Relaxed structures from a DFT study of interstitial H at the coincidence interface of tetragonal MoSi2(110) with two sheets of graphene

They can include metastable forms and reference structures, such as a clean host or a free molecule. Learned potentials proposed many of the starting structures, and made any amorphous part.

A periodic cell (C52HMo24Si48), relaxed in r2SCAN+rVV10 with the first 38 atoms held:
125
Lattice="9.0194 0 0 4.4882 7.8234 0 0.1431 -0.2157 21.3268" pbc="T T T"
C 0.229 -0.022 15.705
C 7.858 0.377 15.692
C 2.656 0.578 15.69
C 1.267 0.98 15.689
C 5.082 1.182 15.696
C 3.694 1.58 15.695
C 7.508 1.781 15.691
C 6.119 2.185 15.692
C 9.935 2.381 15.688
C 8.547 2.784 15.687
C 3.344 2.985 15.715
C 10.973 3.387 15.701
C 5.771 3.59 15.687
C 4.384 3.991 15.701
C 8.198 4.189 15.678
C 6.811 4.592 15.677
C 10.623 4.79 15.678
C 9.237 5.19 15.684
C 4.03 5.392 15.701
C 11.661 5.792 15.689
C 6.461 5.994 15.694
C 5.07 6.396 15.718
C 8.884 6.595 15.711
C 7.495 6.999 15.694
C 11.312 7.197 15.695
C 9.923 7.601 15.713
Si 2.821 0.325 19.046
Si 11.767 5.507 19.044
Si 7.336 0.313 19.058
Si 5.017 1.593 19.059
Si 9.534 1.587 19.059
Mo 2.789 2.919 19.106
Mo 7.305 2.905 19.115
Si 5.071 4.234 19.056
Si 9.578 4.234 19.067
Si 7.263 5.503 19.064
Mo 5.035 6.819 19.105
Mo 9.533 6.828 19.109
Si 2.654 0.525 2.224
Si 7.165 0.525 2.224
Si 4.892 1.822 2.223
Si 9.402 1.821 2.224
Mo 2.641 3.129 2.222
Mo 7.151 3.129 2.222
Si 4.899 4.437 2.226
Si 9.409 4.437 2.224
Si 7.135 5.732 2.226
Si 11.648 5.733 2.224
Mo 4.885 7.041 2.221
Mo 9.394 7.041 2.221
Mo 3.77 1.173 4.475
Mo 8.282 1.173 4.473
Si 1.519 2.482 4.478
Si 6.03 2.482 4.48
Si 3.758 3.778 4.481
Si 8.268 3.776 4.482
Mo 6.014 5.087 4.479
Mo 10.528 5.085 4.476
Si 3.768 6.395 4.481
Si 8.272 6.391 4.475
Si 5.997 7.687 4.482
Si 10.512 7.69 4.476
Si 2.66 0.53 6.743
Mo 2.634 3.128 6.72
Mo 7.14 3.142 6.712
Si 11.629 5.73 6.75
Mo 4.879 7.038 6.734
Mo 9.389 7.038 6.703
Si 7.167 0.537 6.756
Si 4.884 1.82 6.751
Si 9.389 1.814 6.756
Si 4.9 4.445 6.767
Si 9.414 4.443 6.755
Si 7.124 5.727 6.76
Mo 3.773 1.166 8.896
Mo 8.269 1.155 8.916
Mo 6.014 5.09 8.93
Mo 10.529 5.089 8.916
Si 1.543 2.491 8.99
Si 6.054 2.487 8.984
Si 3.735 3.736 8.997
Si 8.255 3.74 8.979
Si 3.787 6.369 9.004
Si 8.3 6.402 8.978
Si 6.048 7.664 8.967
Si 10.457 7.67 8.953
H 12.903 7.687 10.161
C 4.291 0.068 12.407
C 2.902 0.471 12.405
C 6.717 0.669 12.425
C 5.329 1.07 12.415
C 9.145 1.272 12.428
C 7.755 1.673 12.425
C 2.552 1.876 12.41
C 10.182 2.276 12.415
C 4.98 2.475 12.411
C 3.591 2.878 12.409
C 7.406 3.077 12.421
C 6.018 3.476 12.405
C 9.83 3.678 12.398
C 8.442 4.079 12.407
C 3.24 4.281 12.398
C 10.869 4.682 12.384
C 5.666 4.881 12.38
C 4.276 5.285 12.4
C 8.092 5.485 12.403
C 6.705 5.887 12.389
C 10.517 6.088 12.396
C 9.128 6.488 12.408
C 12.945 6.688 12.43
C 11.556 7.09 12.425
C 6.351 7.292 12.41
C 4.965 7.691 12.439
Mo 3.917 0.959 21.309
Mo 8.43 0.955 21.31
Si 1.677 2.27 21.272
Si 6.186 2.268 21.274
Si 3.897 3.557 21.272
Si 8.407 3.555 21.276
Mo 6.163 4.868 21.312
Mo 10.674 4.869 21.31
Si 3.92 6.181 21.27
Si 8.429 6.183 21.274
Si 6.141 7.467 21.271
Si 10.65 7.467 21.272

A periodic cell (C52HMo24Si48), relaxed in r2SCAN+rVV10 with the first 38 atoms held:
125
Lattice="9.0194 0 0 4.4882 7.8234 0 0.1431 -0.2157 21.3268" pbc="T T T"
C 0.229 -0.022 15.705
C 7.858 0.377 15.692
C 2.656 0.578 15.69
C 1.267 0.98 15.689
C 5.082 1.182 15.696
C 3.694 1.58 15.695
C 7.508 1.781 15.691
C 6.119 2.185 15.692
C 9.935 2.381 15.688
C 8.547 2.784 15.687
C 3.344 2.985 15.715
C 10.973 3.387 15.701
C 5.771 3.59 15.687
C 4.384 3.991 15.701
C 8.198 4.189 15.678
C 6.811 4.592 15.677
C 10.623 4.79 15.678
C 9.237 5.19 15.684
C 4.03 5.392 15.701
C 11.661 5.792 15.689
C 6.461 5.994 15.694
C 5.07 6.396 15.718
C 8.884 6.595 15.711
C 7.495 6.999 15.694
C 11.312 7.197 15.695
C 9.923 7.601 15.713
Si 2.821 0.325 19.046
Si 11.767 5.507 19.044
Si 7.336 0.313 19.058
Si 5.017 1.593 19.059
Si 9.534 1.587 19.059
Mo 2.789 2.919 19.106
Mo 7.305 2.905 19.115
Si 5.071 4.234 19.056
Si 9.578 4.234 19.067
Si 7.263 5.503 19.064
Mo 5.035 6.819 19.105
Mo 9.533 6.828 19.109
Si 2.658 0.526 2.224
Si 7.167 0.524 2.224
Si 4.895 1.821 2.225
Si 9.405 1.821 2.223
Mo 2.643 3.129 2.221
Mo 7.153 3.128 2.222
Si 4.901 4.436 2.223
Si 9.412 4.436 2.224
Si 7.14 5.733 2.225
Si 11.649 5.732 2.224
Mo 4.888 7.04 2.221
Mo 9.398 7.04 2.22
Mo 3.777 1.172 4.477
Mo 8.283 1.174 4.475
Si 1.523 2.483 4.48
Si 6.033 2.481 4.481
Si 3.761 3.777 4.479
Si 8.272 3.777 4.479
Mo 6.021 5.085 4.476
Mo 10.529 5.087 4.473
Si 3.767 6.392 4.476
Si 8.281 6.395 4.481
Si 6.006 7.691 4.474
Si 10.511 7.688 4.48
Si 7.18 0.532 6.747
Mo 2.648 3.119 6.708
Mo 7.154 3.133 6.721
Si 7.125 5.728 6.744
Mo 4.886 7.045 6.705
Mo 9.396 7.046 6.732
Si 2.662 0.531 6.755
Si 4.887 1.817 6.763
Si 9.394 1.818 6.753
Si 4.903 4.441 6.752
Si 9.419 4.447 6.757
Si 11.642 5.726 6.756
Mo 3.763 1.167 8.917
Mo 8.284 1.181 8.916
Mo 6.003 5.087 8.901
Mo 10.533 5.114 8.912
Si 6.053 2.521 8.993
Si 10.548 2.532 8.968
Si 3.727 3.772 8.983
Si 8.24 3.78 9.001
Si 3.814 6.419 8.971
Si 8.218 6.413 8.964
Si 5.971 7.674 8.98
Si 10.486 7.728 8.986
H 10.337 6.428 10.133
C 4.085 0.067 12.424
C 2.696 0.47 12.408
C 6.511 0.667 12.427
C 5.123 1.07 12.428
C 8.94 1.271 12.392
C 7.549 1.672 12.403
C 2.346 1.876 12.415
C 9.978 2.276 12.408
C 4.774 2.474 12.422
C 3.386 2.878 12.428
C 7.2 3.077 12.416
C 5.813 3.476 12.41
C 9.626 3.679 12.425
C 8.237 4.078 12.419
C 3.034 4.281 12.435
C 10.665 4.681 12.446
C 5.46 4.881 12.389
C 4.07 5.284 12.42
C 7.888 5.484 12.417
C 6.499 5.886 12.391
C 8.924 6.486 12.443
C 12.739 6.687 12.428
C 6.146 7.291 12.403
C 4.758 7.689 12.409
C 10.312 6.085 12.463
C 11.351 7.088 12.452
Mo 3.919 0.959 21.309
Mo 8.431 0.954 21.31
Si 1.678 2.27 21.272
Si 6.188 2.268 21.274
Si 3.898 3.557 21.272
Si 8.408 3.555 21.276
Mo 6.164 4.868 21.311
Mo 10.675 4.869 21.309
Si 3.921 6.181 21.27
Si 8.43 6.183 21.274
Si 6.142 7.467 21.271
Si 10.651 7.467 21.272

A periodic cell (C52HMo24Si48), relaxed in r2SCAN+rVV10 with the first 38 atoms held:
125
Lattice="9.0194 0 0 4.4882 7.8234 0 0.1431 -0.2157 21.3268" pbc="T T T"
C 0.229 -0.022 15.705
C 7.858 0.377 15.692
C 2.656 0.578 15.69
C 1.267 0.98 15.689
C 5.082 1.182 15.696
C 3.694 1.58 15.695
C 7.508 1.781 15.691
C 6.119 2.185 15.692
C 9.935 2.381 15.688
C 8.547 2.784 15.687
C 3.344 2.985 15.715
C 10.973 3.387 15.701
C 5.771 3.59 15.687
C 4.384 3.991 15.701
C 8.198 4.189 15.678
C 6.811 4.592 15.677
C 10.623 4.79 15.678
C 9.237 5.19 15.684
C 4.03 5.392 15.701
C 11.661 5.792 15.689
C 6.461 5.994 15.694
C 5.07 6.396 15.718
C 8.884 6.595 15.711
C 7.495 6.999 15.694
C 11.312 7.197 15.695
C 9.923 7.601 15.713
Si 2.821 0.325 19.046
Si 11.767 5.507 19.044
Si 7.336 0.313 19.058
Si 5.017 1.593 19.059
Si 9.534 1.587 19.059
Mo 2.789 2.919 19.106
Mo 7.305 2.905 19.115
Si 5.071 4.234 19.056
Si 9.578 4.234 19.067
Si 7.263 5.503 19.064
Mo 5.035 6.819 19.105
Mo 9.533 6.828 19.109
Si 2.659 0.527 2.224
Si 7.17 0.527 2.224
Si 4.898 1.824 2.223
Si 9.407 1.823 2.224
Mo 2.647 3.131 2.222
Mo 7.157 3.131 2.222
Si 4.905 4.439 2.225
Si 9.414 4.439 2.224
Si 7.142 5.735 2.227
Si 11.653 5.736 2.225
Mo 4.891 7.043 2.221
Mo 9.4 7.043 2.222
Mo 3.779 1.174 4.475
Mo 8.29 1.175 4.474
Si 1.526 2.485 4.476
Si 6.039 2.483 4.48
Si 3.768 3.78 4.474
Si 8.275 3.781 4.48
Mo 6.023 5.091 4.479
Mo 10.535 5.09 4.476
Si 3.776 6.398 4.482
Si 8.281 6.395 4.482
Si 6.006 7.689 4.481
Si 10.52 7.693 4.479
Si 2.673 0.539 6.745
Si 4.891 1.82 6.749
Mo 2.649 3.133 6.702
Mo 7.151 3.146 6.71
Si 11.643 5.73 6.747
Mo 4.895 7.045 6.736
Mo 9.405 7.044 6.721
Si 7.184 0.534 6.757
Si 9.398 1.827 6.756
Si 4.913 4.446 6.758
Si 9.418 4.443 6.755
Si 7.134 5.734 6.768
Mo 3.785 1.174 8.905
Mo 8.317 1.174 8.914
Mo 6.009 5.085 8.929
Mo 10.532 5.08 8.905
Si 1.578 2.519 8.964
Si 6.081 2.467 8.961
Si 3.738 3.763 8.974
Si 8.252 3.759 8.999
Si 3.762 6.343 8.976
Si 8.328 6.392 9
Si 6.027 7.654 8.991
Si 10.507 7.669 8.992
H 0.351 0.371 10.137
C 4.018 0.062 12.408
C 2.629 0.465 12.42
C 6.446 0.662 12.427
C 5.057 1.064 12.414
C 7.483 1.667 12.44
C 2.279 1.87 12.425
C 9.91 2.27 12.431
C 4.707 2.468 12.416
C 3.319 2.871 12.417
C 7.134 3.07 12.432
C 5.747 3.47 12.414
C 9.559 3.672 12.408
C 8.171 4.072 12.416
C 2.97 4.274 12.402
C 10.598 4.676 12.385
C 5.394 4.874 12.394
C 4.005 5.278 12.408
C 7.821 5.478 12.405
C 6.433 5.88 12.398
C 10.246 6.081 12.395
C 8.857 6.481 12.407
C 12.674 6.681 12.429
C 11.284 7.084 12.419
C 6.079 7.285 12.429
C 8.872 1.266 12.45
C 4.691 7.684 12.457
Mo 3.92 0.96 21.309
Mo 8.433 0.956 21.31
Si 1.679 2.271 21.272
Si 6.189 2.269 21.274
Si 3.9 3.558 21.272
Si 8.41 3.556 21.276
Mo 6.166 4.869 21.312
Mo 10.677 4.87 21.31
Si 3.923 6.182 21.271
Si 8.432 6.184 21.275
Si 6.144 7.468 21.271
Si 10.652 7.468 21.272

A periodic cell (C52HMo24Si48), relaxed in r2SCAN+rVV10 with the first 38 atoms held:
125
Lattice="9.0194 0 0 4.4882 7.8234 0 0.1431 -0.2157 21.3268" pbc="T T T"
C 0.229 -0.022 15.705
C 7.858 0.377 15.692
C 2.656 0.578 15.69
C 1.267 0.98 15.689
C 5.082 1.182 15.696
C 3.694 1.58 15.695
C 7.508 1.781 15.691
C 6.119 2.185 15.692
C 9.935 2.381 15.688
C 8.547 2.784 15.687
C 3.344 2.985 15.715
C 10.973 3.387 15.701
C 5.771 3.59 15.687
C 4.384 3.991 15.701
C 8.198 4.189 15.678
C 6.811 4.592 15.677
C 10.623 4.79 15.678
C 9.237 5.19 15.684
C 4.03 5.392 15.701
C 11.661 5.792 15.689
C 6.461 5.994 15.694
C 5.07 6.396 15.718
C 8.884 6.595 15.711
C 7.495 6.999 15.694
C 11.312 7.197 15.695
C 9.923 7.601 15.713
Si 2.821 0.325 19.046
Si 11.767 5.507 19.044
Si 7.336 0.313 19.058
Si 5.017 1.593 19.059
Si 9.534 1.587 19.059
Mo 2.789 2.919 19.106
Mo 7.305 2.905 19.115
Si 5.071 4.234 19.056
Si 9.578 4.234 19.067
Si 7.263 5.503 19.064
Mo 5.035 6.819 19.105
Mo 9.533 6.828 19.109
Si 2.664 0.523 2.224
Si 7.173 0.522 2.224
Si 4.9 1.819 2.224
Si 9.411 1.819 2.224
Mo 2.649 3.127 2.221
Mo 7.16 3.127 2.223
Si 4.906 4.434 2.225
Si 9.418 4.435 2.227
Si 7.145 5.731 2.224
Si 11.654 5.73 2.225
Mo 4.893 7.038 2.222
Mo 9.403 7.039 2.221
Mo 3.783 1.171 4.473
Mo 8.294 1.173 4.476
Si 1.535 2.481 4.481
Si 6.042 2.477 4.479
Si 3.766 3.772 4.481
Si 8.281 3.775 4.482
Mo 6.027 5.081 4.477
Mo 10.538 5.08 4.478
Si 3.774 6.391 4.476
Si 8.287 6.39 4.481
Si 6.015 7.686 4.477
Si 10.523 7.687 4.481
Mo 2.648 3.128 6.733
Mo 7.16 3.126 6.72
Si 4.92 4.443 6.743
Mo 4.894 7.04 6.708
Mo 9.414 7.024 6.711
Si 2.678 0.522 6.757
Si 7.186 0.529 6.755
Si 4.893 1.813 6.752
Si 9.404 1.81 6.75
Si 9.428 4.436 6.769
Si 7.144 5.728 6.754
Si 11.65 5.727 6.761
Mo 3.771 1.174 8.908
Mo 8.299 1.178 8.918
Mo 6.025 5.092 8.902
Mo 10.547 5.084 8.932
Si 6.061 2.499 8.982
Si 10.55 2.521 8.999
Si 3.779 3.833 8.956
Si 8.232 3.777 9.007
Si 3.803 6.416 8.992
Si 8.308 6.411 8.988
Si 5.973 7.656 8.966
Si 10.49 7.697 8.97
H 2.761 1.984 10.149
C 0.096 -0.112 12.411
C 3.908 0.09 12.427
C 2.521 0.493 12.442
C 6.336 0.69 12.411
C 4.947 1.093 12.425
C 8.764 1.293 12.394
C 7.374 1.695 12.4
C 9.804 2.298 12.416
C 4.598 2.497 12.436
C 3.211 2.9 12.449
C 7.024 3.099 12.416
C 5.638 3.499 12.416
C 9.45 3.701 12.404
C 8.063 4.101 12.408
C 2.861 4.302 12.409
C 10.489 4.704 12.386
C 5.286 4.904 12.393
C 3.897 5.307 12.406
C 7.713 5.506 12.403
C 6.324 5.909 12.393
C 10.137 6.11 12.392
C 8.748 6.51 12.411
C 12.566 6.709 12.405
C 11.176 7.112 12.403
C 5.972 7.314 12.418
C 2.171 1.897 12.452
Mo 3.922 0.958 21.309
Mo 8.434 0.954 21.311
Si 1.681 2.269 21.273
Si 6.191 2.267 21.274
Si 3.901 3.556 21.272
Si 8.411 3.554 21.276
Mo 6.167 4.867 21.312
Mo 10.678 4.868 21.31
Si 3.924 6.18 21.271
Si 8.433 6.182 21.275
Si 6.145 7.466 21.271
Si 10.654 7.466 21.273

A periodic cell (C52HMo24Si48), relaxed in r2SCAN+rVV10 with the first 38 atoms held:
125
Lattice="9.0194 0 0 4.4882 7.8234 0 0.1431 -0.2157 21.3268" pbc="T T T"
C 0.229 -0.022 15.705
C 7.858 0.377 15.692
C 2.656 0.578 15.69
C 1.267 0.98 15.689
C 5.082 1.182 15.696
C 3.694 1.58 15.695
C 7.508 1.781 15.691
C 6.119 2.185 15.692
C 9.935 2.381 15.688
C 8.547 2.784 15.687
C 3.344 2.985 15.715
C 10.973 3.387 15.701
C 5.771 3.59 15.687
C 4.384 3.991 15.701
C 8.198 4.189 15.678
C 6.811 4.592 15.677
C 10.623 4.79 15.678
C 9.237 5.19 15.684
C 4.03 5.392 15.701
C 11.661 5.792 15.689
C 6.461 5.994 15.694
C 5.07 6.396 15.718
C 8.884 6.595 15.711
C 7.495 6.999 15.694
C 11.312 7.197 15.695
C 9.923 7.601 15.713
Si 2.821 0.325 19.046
Si 11.767 5.507 19.044
Si 7.336 0.313 19.058
Si 5.017 1.593 19.059
Si 9.534 1.587 19.059
Mo 2.789 2.919 19.106
Mo 7.305 2.905 19.115
Si 5.071 4.234 19.056
Si 9.578 4.234 19.067
Si 7.263 5.503 19.064
Mo 5.035 6.819 19.105
Mo 9.533 6.828 19.109
Si 2.658 0.519 2.225
Si 7.167 0.518 2.224
Si 4.894 1.815 2.224
Si 9.405 1.814 2.224
Mo 2.644 3.123 2.222
Mo 7.153 3.123 2.222
Si 4.901 4.431 2.224
Si 9.413 4.431 2.225
Si 7.14 5.727 2.225
Si 11.65 5.727 2.225
Mo 4.888 7.034 2.223
Mo 9.398 7.034 2.221
Mo 3.776 1.162 4.478
Mo 8.284 1.163 4.476
Si 1.525 2.473 4.479
Si 6.031 2.472 4.474
Si 3.761 3.77 4.481
Si 8.273 3.769 4.477
Mo 6.021 5.079 4.477
Mo 10.529 5.078 4.475
Si 3.768 6.384 4.48
Si 8.281 6.387 4.482
Si 6.006 7.681 4.482
Si 10.512 7.678 4.483
Si 7.176 0.522 6.747
Mo 2.648 3.108 6.71
Mo 7.149 3.119 6.703
Si 7.126 5.712 6.75
Mo 4.883 7.031 6.723
Mo 9.392 7.03 6.735
Si 2.664 0.516 6.766
Si 4.885 1.807 6.756
Si 9.4 1.81 6.753
Si 4.909 4.433 6.753
Si 9.421 4.427 6.758
Si 11.635 5.719 6.759
Mo 3.784 1.16 8.923
Mo 8.289 1.178 8.902
Mo 6.012 5.073 8.916
Mo 10.505 5.076 8.919
Si 6.035 -0.091 8.969
Si 1.546 2.494 8.99
Si 6.059 2.485 8.97
Si 8.22 3.735 8.963
Si 3.72 3.78 8.965
Si 8.264 6.416 8.998
Si 12.799 6.407 9.001
Si 5.958 7.678 9.001
H 9.431 5.842 10.152
C 0.298 0.026 12.401
C 4.114 0.228 12.414
C 2.724 0.631 12.401
C 6.54 0.829 12.419
C 5.152 1.233 12.42
C 8.968 1.431 12.387
C 7.577 1.833 12.4
C 2.375 2.036 12.41
C 10.007 2.436 12.404
C 4.803 2.635 12.418
C 3.414 3.038 12.421
C 7.229 3.237 12.413
C 5.841 3.637 12.404
C 9.655 3.839 12.416
C 8.266 4.239 12.417
C 3.063 4.441 12.422
C 10.694 4.843 12.428
C 5.489 5.042 12.383
C 4.099 5.445 12.409
C 7.917 5.645 12.418
C 6.528 6.047 12.389
C 10.342 6.248 12.45
C 8.953 6.647 12.442
C 12.768 6.847 12.414
C 11.378 7.249 12.433
C 6.174 7.451 12.398
Mo 3.919 0.956 21.309
Mo 8.431 0.951 21.311
Si 1.678 2.267 21.273
Si 6.188 2.265 21.274
Si 3.898 3.554 21.272
Si 8.408 3.552 21.276
Mo 6.165 4.865 21.312
Mo 10.675 4.866 21.31
Si 3.921 6.178 21.27
Si 8.43 6.18 21.274
Si 6.142 7.464 21.271
Si 10.651 7.464 21.273

A periodic cell (C52HMo24Si48), relaxed in r2SCAN+rVV10 with the first 38 atoms held:
125
Lattice="9.0194 0 0 4.4882 7.8234 0 0.1431 -0.2157 21.3268" pbc="T T T"
C 0.229 -0.022 15.705
C 7.858 0.377 15.692
C 2.656 0.578 15.69
C 1.267 0.98 15.689
C 5.082 1.182 15.696
C 3.694 1.58 15.695
C 7.508 1.781 15.691
C 6.119 2.185 15.692
C 9.935 2.381 15.688
C 8.547 2.784 15.687
C 3.344 2.985 15.715
C 10.973 3.387 15.701
C 5.771 3.59 15.687
C 4.384 3.991 15.701
C 8.198 4.189 15.678
C 6.811 4.592 15.677
C 10.623 4.79 15.678
C 9.237 5.19 15.684
C 4.03 5.392 15.701
C 11.661 5.792 15.689
C 6.461 5.994 15.694
C 5.07 6.396 15.718
C 8.884 6.595 15.711
C 7.495 6.999 15.694
C 11.312 7.197 15.695
C 9.923 7.601 15.713
Si 2.821 0.325 19.046
Si 11.767 5.507 19.044
Si 7.336 0.313 19.058
Si 5.017 1.593 19.059
Si 9.534 1.587 19.059
Mo 2.789 2.919 19.106
Mo 7.305 2.905 19.115
Si 5.071 4.234 19.056
Si 9.578 4.234 19.067
Si 7.263 5.503 19.064
Mo 5.035 6.819 19.105
Mo 9.533 6.828 19.109
Si 2.661 0.52 2.224
Si 7.172 0.519 2.224
Si 4.899 1.816 2.224
Si 9.41 1.816 2.225
Mo 2.648 3.124 2.221
Mo 7.158 3.124 2.222
Si 4.905 4.431 2.225
Si 9.417 4.432 2.226
Si 7.144 5.728 2.225
Si 11.653 5.727 2.227
Mo 4.892 7.035 2.223
Mo 9.402 7.036 2.221
Mo 3.781 1.167 4.474
Mo 8.293 1.167 4.476
Si 1.534 2.476 4.482
Si 6.039 2.473 4.477
Si 3.764 3.768 4.481
Si 8.279 3.772 4.476
Mo 6.023 5.078 4.477
Mo 10.537 5.076 4.479
Si 3.773 6.386 4.482
Si 8.283 6.386 4.482
Si 6.012 7.681 4.48
Si 10.521 7.681 4.481
Si 9.401 1.809 6.747
Mo 2.651 3.124 6.734
Mo 7.161 3.123 6.706
Si 4.92 4.434 6.75
Mo 4.895 7.036 6.722
Mo 9.412 7.018 6.711
Si 2.673 0.523 6.755
Si 7.178 0.52 6.755
Si 4.896 1.802 6.754
Si 9.425 4.434 6.761
Si 7.135 5.719 6.755
Si 11.65 5.718 6.769
Mo 3.793 1.179 8.909
Mo 8.287 1.174 8.906
Mo 6.017 5.077 8.915
Mo 10.533 5.069 8.932
Si 6.089 2.493 8.955
Si 10.499 2.5 8.969
Si 3.742 3.789 8.995
Si 8.243 3.759 8.988
Si 8.293 6.42 8.971
Si 12.813 6.427 9.007
Si 5.987 7.676 8.992
Si 10.496 7.671 8.987
H 3.612 2.46 10.153
C 0.198 0.001 12.403
C 4.013 0.203 12.421
C 2.624 0.606 12.422
C 6.439 0.803 12.418
C 5.051 1.206 12.436
C 8.867 1.405 12.391
C 7.476 1.807 12.404
C 2.274 2.01 12.437
C 9.906 2.41 12.407
C 4.702 2.609 12.45
C 7.128 3.211 12.419
C 5.74 3.61 12.42
C 9.552 3.812 12.397
C 8.165 4.212 12.406
C 2.963 4.414 12.409
C 10.591 4.816 12.383
C 5.388 5.016 12.392
C 3.999 5.419 12.406
C 7.815 5.619 12.4
C 6.427 6.021 12.389
C 10.24 6.222 12.396
C 8.851 6.622 12.411
C 12.667 6.821 12.404
C 11.278 7.224 12.408
C 6.074 7.426 12.405
C 3.313 3.012 12.45
Mo 3.921 0.956 21.309
Mo 8.433 0.952 21.311
Si 1.68 2.267 21.273
Si 6.19 2.266 21.274
Si 3.9 3.554 21.273
Si 8.41 3.552 21.276
Mo 6.166 4.865 21.312
Mo 10.677 4.867 21.31
Si 3.923 6.178 21.271
Si 8.432 6.18 21.275
Si 6.144 7.464 21.271
Si 10.653 7.464 21.273

A periodic cell (C52HMo24Si48), relaxed in r2SCAN+rVV10 with the first 38 atoms held:
125
Lattice="9.0194 0 0 4.4882 7.8234 0 0.1431 -0.2157 21.3268" pbc="T T T"
C 0.229 -0.022 15.705
C 7.858 0.377 15.692
C 2.656 0.578 15.69
C 1.267 0.98 15.689
C 5.082 1.182 15.696
C 3.694 1.58 15.695
C 7.508 1.781 15.691
C 6.119 2.185 15.692
C 9.935 2.381 15.688
C 8.547 2.784 15.687
C 3.344 2.985 15.715
C 10.973 3.387 15.701
C 5.771 3.59 15.687
C 4.384 3.991 15.701
C 8.198 4.189 15.678
C 6.811 4.592 15.677
C 10.623 4.79 15.678
C 9.237 5.19 15.684
C 4.03 5.392 15.701
C 11.661 5.792 15.689
C 6.461 5.994 15.694
C 5.07 6.396 15.718
C 8.884 6.595 15.711
C 7.495 6.999 15.694
C 11.312 7.197 15.695
C 9.923 7.601 15.713
Si 2.821 0.325 19.046
Si 11.767 5.507 19.044
Si 7.336 0.313 19.058
Si 5.017 1.593 19.059
Si 9.534 1.587 19.059
Mo 2.789 2.919 19.106
Mo 7.305 2.905 19.115
Si 5.071 4.234 19.056
Si 9.578 4.234 19.067
Si 7.263 5.503 19.064
Mo 5.035 6.819 19.105
Mo 9.533 6.828 19.109
Si 2.663 0.521 2.226
Si 7.173 0.52 2.224
Si 4.9 1.816 2.225
Si 9.412 1.816 2.225
Mo 2.649 3.125 2.222
Mo 7.159 3.124 2.223
Si 4.907 4.431 2.225
Si 9.418 4.433 2.225
Si 7.145 5.728 2.225
Si 11.655 5.728 2.225
Mo 4.894 7.035 2.223
Mo 9.403 7.036 2.222
Mo 3.783 1.167 4.479
Mo 8.296 1.166 4.477
Si 1.536 2.475 4.481
Si 6.041 2.472 4.476
Si 3.766 3.767 4.482
Si 8.281 3.772 4.478
Mo 6.026 5.078 4.477
Mo 10.539 5.076 4.475
Si 3.776 6.387 4.481
Si 8.287 6.386 4.481
Si 6.014 7.682 4.482
Si 10.525 7.68 4.482
Si 9.4 1.809 6.749
Mo 2.653 3.114 6.734
Mo 7.162 3.119 6.705
Si 4.921 4.435 6.744
Mo 4.893 7.032 6.724
Mo 9.402 7.04 6.713
Si 2.674 0.52 6.767
Si 7.187 0.523 6.755
Si 4.899 1.805 6.756
Si 9.428 4.436 6.761
Si 7.144 5.722 6.754
Si 11.649 5.713 6.761
Mo 3.808 1.154 8.922
Mo 8.299 1.174 8.918
Mo 10.539 5.042 8.921
Mo 6.028 5.078 8.902
Si 1.571 2.428 8.996
Si 6.076 2.485 8.972
Si 3.833 3.737 8.957
Si 8.226 3.754 8.972
Si 3.8 6.392 9.001
Si 8.321 6.378 8.99
Si 5.997 7.641 9.003
Si 10.527 7.628 8.969
H 10.727 3.71 10.143
C 0.14 -0.033 12.398
C 3.954 0.168 12.397
C 2.565 0.572 12.397
C 6.382 0.769 12.407
C 4.993 1.172 12.4
C 8.809 1.373 12.387
C 7.418 1.774 12.399
C 2.216 1.978 12.415
C 9.848 2.378 12.413
C 4.643 2.577 12.411
C 3.256 2.98 12.427
C 7.069 3.177 12.416
C 5.683 3.578 12.408
C 9.494 3.78 12.434
C 8.107 4.179 12.423
C 2.905 4.383 12.433
C 10.533 4.785 12.437
C 5.331 4.983 12.391
C 3.941 5.386 12.415
C 7.758 5.585 12.41
C 6.369 5.987 12.389
C 10.182 6.187 12.431
C 8.794 6.587 12.418
C 12.609 6.788 12.411
C 11.22 7.19 12.419
C 6.016 7.392 12.396
Mo 3.922 0.956 21.309
Mo 8.434 0.952 21.311
Si 1.681 2.267 21.273
Si 6.191 2.266 21.274
Si 3.901 3.554 21.272
Si 8.411 3.552 21.276
Mo 6.167 4.865 21.312
Mo 10.678 4.866 21.31
Si 3.924 6.178 21.271
Si 8.433 6.18 21.275
Si 6.145 7.464 21.271
Si 10.654 7.464 21.273
